Relaxed structures: Pbca HfO2(001) on Fm-3m BaSe(100)

2 cells of HfO2(001) on 5 of BaSe(100), with [100] along [01-3]; the film is strained by +4.8% and +3.7% in the plane and −2.7% along its normal. The learned potential PET-MAD placed the film on the substrate, for up to three pairs of terminations. DFT then relaxed up to 6 Å on each side of the interface, with the rest of the substrate held and the rest of the film rigid, and the same atoms of each slab alone.

The interface (30 Ba, 56 Hf, 112 O and 30 Se atoms), relaxed in r2SCAN+rVV10:
228
Lattice="4.6734 9.3468 0 -9.3468 4.6734 0 0 0 50.4" pbc="T T F"
Se 0.002 0.005 7.139
Se -4.672 4.679 7.139
Se 0.002 4.679 7.139
Se -4.672 9.352 7.139
Se 0.002 9.352 7.139
Ba -2.334 2.34 7.161
Ba -7.008 7.014 7.161
Ba -2.334 7.014 7.161
Ba 2.339 7.014 7.161
Ba -2.334 11.687 7.161
Ba 0.003 0.005 10.391
Se -2.335 2.343 10.397
Ba -4.67 4.679 10.391
Ba 0.003 4.679 10.391
Se -7.008 7.017 10.397
Se -2.335 7.017 10.397
Se 2.338 7.017 10.397
Ba -4.67 9.352 10.391
Ba 0.003 9.352 10.391
Se -2.335 11.69 10.397
Se 0 0 13.712
Ba -2.337 2.337 13.712
Se -4.673 4.673 13.712
Se 0 4.673 13.712
Ba -7.01 7.01 13.712
Ba -2.337 7.01 13.712
Ba 2.337 7.01 13.712
Se -4.673 9.347 13.712
Se 0 9.347 13.712
Ba -2.337 11.684 13.712
Ba 0 0 17.016
Se -2.337 2.337 17.016
Ba -4.673 4.673 17.016
Ba 0 4.673 17.016
Se -7.01 7.01 17.016
Se -2.337 7.01 17.016
Se 2.337 7.01 17.016
Ba -4.673 9.347 17.016
Ba 0 9.347 17.016
Se -2.337 11.684 17.016
Se -4.703 13.951 20.214
Ba -2.312 2.368 20.302
Se -4.64 4.688 20.296
Se 0.016 4.767 20.324
Ba -7.012 6.987 20.251
Ba -2.354 7.011 20.286
Ba 2.358 6.991 20.253
Se -4.671 9.338 20.398
Se 0.02 9.28 20.438
Ba -2.319 11.662 20.409
Se -7.054 6.863 23.329
Se -2.122 2.489 23.418
Ba -4.669 14.003 23.49
Ba -4.785 4.639 23.722
Ba 0.232 4.558 23.705
Se -2.405 11.652 23.67
Ba 0.198 9.6 23.822
Ba -4.87 9.257 23.888
Se 2.386 6.96 24.601
Se -2.676 6.861 24.81
O -6.979 8.692 25.901
O -3.759 3.889 26.003
O -4.663 13.655 25.995
O -0.978 9.262 26.076
O -0.23 5.186 26.2
O -6.192 5.256 26.167
O -3.89 9.946 26.215
O 1.987 10.09 26.165
Hf -2.138 4.731 26.872
Hf -4.315 11.861 26.874
Hf 1.531 5.6 27.007
Hf -6.605 7.066 26.964
Hf -2.746 8.509 26.985
Hf -0.983 0.997 27.187
Hf -5.386 3.8 27.24
Hf 0.528 9.465 27.341
O -1.153 3.051 27.625
O -4.732 7.298 27.668
O -2.47 11.997 27.651
O 1.363 7.66 27.759
O -8.317 6.397 28.107
O -2.333 6.471 28.109
O -5.827 11.025 28.126
O -0.101 11.235 28.295
O -3.606 4.251 28.408
O -7.13 8.709 28.37
O -4.881 13.402 28.403
O -1.213 8.796 28.47
O -6.027 4.985 28.835
O 0.186 5.5 28.805
O -3.608 9.499 28.834
O 2.314 10.114 28.781
Hf 0.396 3.479 29.332
Hf -4.178 6.064 29.295
Hf 2.73 8.029 29.363
Hf -1.92 10.59 29.435
Hf -5.504 9.407 29.623
Hf -3.254 2.537 29.748
Hf -7.938 4.77 29.68
Hf -0.837 7.063 29.652
O -1.512 3.643 30.22
O -5.502 7.38 30.233
O 0.807 8.299 30.237
O -3.187 12.044 30.217
O 0.707 1.832 30.681
O 3.064 6.476 30.693
O -2.712 6.639 30.683
O -0.402 11.316 30.765
O 1.767 4.181 30.9
O -3.939 4.306 30.899
O 4.144 8.872 30.903
O -1.638 9.066 30.929
O -2.676 1.366 31.421
O -6.718 4.963 31.421
O -0.339 6.039 31.421
O -4.381 9.637 31.421
Hf -2.081 4.802 31.908
Hf -6.77 7.108 31.91
Hf 0.256 9.476 31.908
Hf -4.434 11.781 31.91
Hf -0.759 1.214 32.253
Hf -5.443 3.528 32.253
Hf 1.577 5.888 32.253
Hf -3.106 8.202 32.253
O -0.808 3.361 32.74
O -4.849 6.962 32.74
O 1.529 8.034 32.74
O -2.513 11.635 32.74
O -3.573 4.074 33.303
O -7.086 8.743 33.306
O -1.236 8.748 33.303
O -4.749 13.416 33.306
O -8.253 6.406 33.392
O -2.405 6.413 33.394
O -5.917 11.079 33.392
O -0.068 11.086 33.394
O -1.978 1.024 33.958
O -6.018 4.627 33.956
O 0.359 5.697 33.958
O -3.681 9.301 33.956
Hf 0.411 3.549 34.446
Hf -4.274 5.863 34.444
Hf 2.748 8.222 34.446
Hf -1.937 10.537 34.444
Hf -3.25 2.465 34.788
Hf -7.94 4.77 34.787
Hf -0.914 7.138 34.788
Hf -5.603 9.444 34.787
O -1.507 3.704 35.276
O -5.55 7.3 35.275
O 0.83 8.377 35.276
O -3.213 11.973 35.275
O 0.725 1.913 35.837
O -2.784 6.587 35.841
O 3.062 6.586 35.837
O -0.447 11.26 35.841
O 1.892 4.249 35.931
O -3.952 4.251 35.927
O -1.615 8.925 35.927
O 4.229 8.922 35.931
O -2.676 1.366 36.492
O -6.718 4.963 36.492
O -0.339 6.039 36.492
O -4.381 9.637 36.492
Hf -2.081 4.802 36.979
Hf -6.77 7.108 36.98
Hf 0.256 9.476 36.979
Hf -4.434 11.781 36.98
Hf -0.759 1.214 37.324
Hf -5.443 3.528 37.324
Hf 1.577 5.888 37.324
Hf -3.106 8.202 37.324
O -0.808 3.361 37.811
O -4.849 6.962 37.811
O 1.529 8.034 37.811
O -2.513 11.635 37.811
O -3.57 3.985 38.324
O -1.234 8.659 38.324
O -7.008 8.793 38.326
O -4.672 13.466 38.326
O -2.469 6.363 38.526
O -8.252 6.484 38.524
O -0.132 11.037 38.526
O -5.915 11.157 38.524
O -5.995 4.734 39.007
O 0.286 5.612 39.008
O -3.658 9.407 39.007
O 2.623 10.286 39.008
Hf 0.401 3.564 39.549
Hf -4.287 5.867 39.549
Hf 2.737 8.238 39.549
Hf -1.951 10.54 39.549
Hf -3.342 2.315 39.897
Hf -7.872 4.938 39.897
Hf -1.006 6.989 39.897
Hf -5.535 9.611 39.897
O -1.537 3.332 40.427
O -5.264 7.558 40.427
O 0.8 8.005 40.427
O -2.928 12.231 40.427
O -3.93 4.142 40.783
O 1.996 4.309 40.783
O -1.593 8.816 40.783
O 4.333 8.983 40.783
O 0.791 1.986 41.097
O -2.794 6.501 41.097
O 3.128 6.659 41.097
O -0.457 11.174 41.097
O -6.469 5.319 41.615
O -0.468 5.637 41.615
O -4.133 9.993 41.615
O 1.869 10.31 41.615
Hf -2.218 4.398 42.109
Hf -6.53 7.459 42.107
Hf 0.119 9.071 42.109
Hf -4.193 12.133 42.107
Hf -0.875 1.206 42.223
Hf -5.508 3.627 42.224
Hf 1.462 5.879 42.223
Hf -3.171 8.3 42.224
O -1.235 2.987 43.059
O -4.812 7.523 43.059
O 1.102 7.66 43.059
O -2.476 12.196 43.059
O -3.906 4.105 43.248
O 2.038 4.311 43.249
O -1.569 8.778 43.248
O 4.375 8.984 43.249

The strained slab of Pbca HfO2(001) alone (56 Hf and 112 O atoms), relaxed in r2SCAN+rVV10:
168
Lattice="4.6734 9.3468 0 -9.3468 4.6734 0 0 0 30.72" pbc="T T F"
O -3.594 4.175 6.736
O -7.218 8.611 6.737
O -1.257 8.849 6.736
O -4.881 13.284 6.737
O -6.272 5.279 6.938
O -0.36 5.418 6.938
O -3.935 9.952 6.938
O 1.976 10.091 6.938
Hf -2.001 4.635 7.765
Hf -6.629 7.06 7.766
Hf 0.336 9.309 7.766
Hf -4.292 11.734 7.766
Hf -0.976 0.804 7.868
Hf -5.288 3.866 7.867
Hf 1.361 5.478 7.867
Hf -2.951 8.539 7.867
O -1.039 2.938 8.372
O -4.694 7.309 8.371
O 1.298 7.612 8.372
O -2.358 11.983 8.37
O -8.292 6.277 8.894
O -2.371 6.434 8.893
O -5.955 10.95 8.894
O -0.034 11.108 8.894
O -3.578 4.127 9.197
O -7.17 8.627 9.198
O -1.241 8.8 9.198
O -4.833 13.3 9.198
O -5.966 4.937 9.557
O 0.097 5.379 9.558
O -3.629 9.61 9.558
O 2.433 10.052 9.558
Hf 0.372 3.325 10.096
Hf -4.158 5.948 10.097
Hf 2.709 7.998 10.096
Hf -1.821 10.621 10.097
Hf -3.208 2.39 10.416
Hf -7.894 4.701 10.417
Hf -0.871 7.063 10.416
Hf -5.557 9.374 10.417
O -1.515 3.546 10.966
O -5.469 7.324 10.965
O 0.821 8.22 10.966
O -3.132 11.997 10.965
O 0.738 1.767 11.453
O 3.074 6.44 11.453
O -2.691 6.596 11.452
O -0.355 11.269 11.453
O 1.818 4.132 11.659
O -3.935 4.313 11.657
O 4.156 8.805 11.659
O -1.599 8.988 11.657
O -6.698 4.905 12.165
O -0.319 5.981 12.166
O -4.361 9.579 12.165
O 2.017 10.654 12.166
Hf -2.061 4.744 12.652
Hf -6.751 7.05 12.654
Hf 0.275 9.417 12.652
Hf -4.414 11.723 12.654
Hf -0.74 1.156 12.998
Hf -5.424 3.47 12.998
Hf 1.597 5.83 12.998
Hf -3.087 8.143 12.998
O -0.788 3.303 13.484
O -4.83 6.904 13.485
O 1.549 7.976 13.484
O -2.493 11.577 13.485
O -3.553 4.016 14.047
O -1.216 8.69 14.047
O -8.234 6.347 14.137
O -2.386 6.355 14.139
O -7.066 8.685 14.05
O -5.897 11.021 14.137
O -0.049 11.028 14.139
O -4.73 13.358 14.05
O -5.998 4.569 14.7
O 0.378 5.639 14.703
O -3.662 9.243 14.7
O 2.715 10.312 14.703
Hf 0.431 3.49 15.19
Hf -4.254 5.805 15.189
Hf 2.767 8.164 15.19
Hf -1.917 10.479 15.189
Hf -3.231 2.407 15.532
Hf -7.92 4.712 15.532
Hf -0.894 7.08 15.532
Hf -5.583 9.386 15.532
O -1.487 3.645 16.02
O -5.53 7.242 16.02
O 0.849 8.319 16.02
O -3.193 11.915 16.02
O 0.745 1.854 16.582
O -2.765 6.529 16.585
O 3.081 6.528 16.582
O -0.428 11.202 16.585
O -3.932 4.193 16.672
O 1.911 4.191 16.676
O -1.595 8.866 16.672
O 4.248 8.864 16.676
O -6.698 4.905 17.236
O -0.319 5.981 17.237
O -4.361 9.579 17.236
O 2.017 10.654 17.237
Hf -2.061 4.744 17.723
Hf -6.751 7.05 17.725
Hf 0.275 9.417 17.723
Hf -4.414 11.723 17.725
Hf -0.74 1.156 18.069
Hf -5.424 3.47 18.069
Hf 1.597 5.83 18.069
Hf -3.087 8.143 18.069
O -0.788 3.303 18.555
O -4.83 6.904 18.556
O 1.549 7.976 18.555
O -2.493 11.577 18.556
O -3.551 3.927 19.069
O -1.214 8.6 19.069
O -6.989 8.735 19.07
O -4.652 13.408 19.07
O -2.45 6.305 19.27
O -8.232 6.425 19.268
O -0.113 10.979 19.27
O -5.896 11.099 19.268
O -5.976 4.676 19.751
O 0.306 5.554 19.752
O -3.639 9.349 19.751
O 2.643 10.227 19.752
Hf 0.42 3.506 20.293
Hf -4.268 5.809 20.293
Hf 2.757 8.179 20.293
Hf -1.931 10.482 20.293
Hf -3.323 2.257 20.642
Hf -7.852 4.88 20.642
Hf -0.986 6.93 20.642
Hf -5.516 9.553 20.642
O -1.517 3.274 21.172
O -5.245 7.5 21.172
O 0.82 7.947 21.172
O -2.908 12.173 21.172
O -3.91 4.084 21.528
O 2.016 4.251 21.528
O -1.574 8.758 21.528
O 4.353 8.925 21.528
O 0.811 1.928 21.841
O -2.774 6.443 21.842
O 3.147 6.601 21.841
O -0.437 11.116 21.842
O -6.45 5.261 22.36
O -0.448 5.579 22.359
O -4.113 9.935 22.36
O 1.889 10.252 22.359
Hf -2.198 4.34 22.854
Hf -6.51 7.401 22.851
Hf 0.139 9.013 22.854
Hf -4.173 12.075 22.851
Hf -0.855 1.147 22.968
Hf -5.488 3.568 22.968
Hf 1.482 5.821 22.968
Hf -3.151 8.242 22.968
O -1.215 2.929 23.804
O -4.793 7.465 23.803
O 1.122 7.602 23.804
O -2.456 12.138 23.803
O -3.886 4.047 23.993
O 2.058 4.253 23.993
O -1.55 8.72 23.993
O 4.394 8.926 23.993
